Relaxed crystal structures

HfGeTe3 (Pnma), relaxed in r2SCAN+D4:
{"group": "Pnma", "cell": {"a": 10.493, "b": 4.01, "c": 15.312}, "sites": [["Hf", "4c", 0.1553, 0.25, 0.0444], ["Ge", "4c", 0.0717, 0.25, 0.6445], ["Te", "4c", 0.0123, 0.25, 0.8839], ["Te", "4c", 0.172, 0.25, 0.4769], ["Te", "4c", 0.2778, 0.25, 0.2119]]}
